Relaxed structures: Ge/Si0.15625Ge0.84375 on Si0.28125Ge0.71875(001)

Each layer is strained to the substrate's lattice, and an alloy is one quasirandom cell.

A superlattice of the two layers (Ge88Si8), relaxed in r2SCAN:
96
Lattice="7.904 0 0 0 7.904 0 0 0 33.982" pbc="T T T"
Ge 3.957 0.03 0.7
Ge 7.9 0.007 0.727
Ge 3.957 3.923 0.689
Ge 7.9 3.945 0.725
Ge 1.984 0.011 2.134
Ge 5.921 0.005 2.143
Ge 1.986 3.942 2.13
Ge 5.919 3.947 2.139
Ge 1.981 5.927 3.55
Ge 1.978 1.977 3.567
Ge 5.926 1.977 3.568
Ge 5.923 5.927 3.56
Ge 0 1.977 4.989
Ge 3.952 1.976 4.993
Ge 0.002 5.927 4.979
Ge 3.95 5.928 4.987
Ge 0.001 3.954 6.411
Ge 3.951 3.953 6.414
Ge 0.001 7.902 6.41
Ge 3.951 7.903 6.414
Ge 1.975 -0.001 7.838
Ge 1.975 3.952 7.838
Ge 5.928 3.953 7.837
Ge 5.928 7.903 7.837
Ge 1.976 1.976 9.262
Ge 5.928 1.976 9.262
Ge 1.976 5.928 9.263
Ge 5.927 5.928 9.263
Ge 0 1.976 10.687
Ge 3.951 1.977 10.689
Ge 0 5.927 10.686
Ge 3.951 5.926 10.688
Ge 0 3.953 12.112
Ge 3.951 3.953 12.118
Ge 0 7.903 12.11
Ge 3.951 7.902 12.111
Ge 1.972 3.955 13.545
Ge 5.932 3.953 13.541
Ge 1.975 7.901 13.537
Ge 5.928 7.903 13.534
Ge 1.972 1.972 14.962
Ge 5.931 1.971 14.96
Ge 1.97 5.932 14.976
Ge 5.934 5.932 14.966
Ge 3.952 1.975 16.377
Ge 7.903 1.95 16.393
Ge 3.958 5.929 16.388
Ge 7.897 5.953 16.414
Ge 3.957 0.005 17.806
Si 7.898 0.012 17.8
Ge 3.957 3.947 17.804
Ge 7.898 3.94 17.802
Ge 1.944 0.008 19.187
Ge 5.96 0.034 19.213
Ge 1.973 3.945 19.214
Ge 5.93 3.919 19.239
Ge 1.991 1.97 20.639
Si 5.916 1.971 20.638
Ge 1.96 5.934 20.612
Ge 5.943 5.934 20.613
Si 3.979 1.972 21.988
Ge 7.877 1.976 22.041
Ge 3.952 5.933 22.006
Ge -0.001 5.928 22.063
Ge 3.957 0.031 23.394
Si 7.901 0.005 23.417
Ge 3.957 3.922 23.394
Si 7.901 3.947 23.418
Ge 1.952 0.008 24.796
Ge 5.954 0.004 24.802
Ge 1.948 3.944 24.802
Ge 5.958 3.948 24.809
Ge 1.961 1.972 26.232
Ge 5.943 1.972 26.232
Ge 1.966 5.932 26.226
Ge 5.939 5.932 26.226
Ge 3.952 1.975 27.63
Ge 3.957 5.928 27.636
Ge 0 1.948 27.673
Ge 7.9 5.955 27.678
Ge 3.957 0.004 29.056
Si 7.899 0.008 29.071
Ge 3.957 3.948 29.057
Ge 7.899 3.943 29.072
Ge 1.953 0.007 30.449
Ge 5.951 0.033 30.473
Ge 1.98 3.945 30.475
Ge 5.923 3.919 30.499
Ge 2.003 1.969 31.899
Si 5.903 1.97 31.898
Ge 1.972 5.934 31.873
Ge 5.932 5.934 31.873
Si 3.979 1.969 33.266
Ge 7.877 1.975 33.273
Ge 3.953 5.935 33.285
Ge 7.903 5.929 33.3
